Relaxed surfaces of Co2GeGa (P21)

Miller indices refer to the conventional cell with roughly a = 4.6 Å, b = 4.6 Å, c = 4.6 Å, beta = 90.0°. A slab's termination, or an adsorbate's site, needn't be the most stable one. Unless it was free, the lattice is the bulk crystal's, which may come from another functional.

A (100) slab with CO added as an adsorbate (CCo16Ga8Ge8O, net moment 8.4 μB), relaxed in RPBE with the first 16 atoms held:
34
Lattice="4.6817 4.6811 0 -4.6817 4.6811 0 0 0 22.0735" pbc="T T F"
Ga 0.61 3.888 5.805
Ga 0.61 8.57 5.805
Co -1.73 3.076 6.107
Co 2.952 3.076 6.107
Ge -1.93 5.459 6.49
Ge 2.751 5.459 6.49
Co 0.472 1.65 6.809
Co 0.472 6.331 6.809
Co -0.64 4.039 8.077
Co -0.64 8.72 8.077
Ge -2.937 3.06 8.276
Ge 1.745 3.06 8.276
Ga -0.569 1.606 9.025
Ga -0.569 6.287 9.025
Co -2.977 5.311 9.095
Co 1.705 5.311 9.095
Co -1.992 2.97 10.464
Co 2.676 2.975 10.478
Ga 0.259 8.634 10.532
Ga 0.266 3.959 10.552
Ge -2.039 5.409 11.298
Ge 2.554 5.42 11.355
Co 0.347 1.715 11.51
Co 0.333 6.394 11.488
Co 3.906 4.004 12.718
Co -0.805 3.958 12.757
Ge -3.106 3.112 13.094
Ge 1.632 3.156 13.098
Co -3.249 5.436 13.47
Co 1.426 5.434 13.746
Ga -0.87 6.231 13.727
Ga -0.906 1.557 13.755
C 1.451 5.333 15.493
O 1.475 5.252 16.656
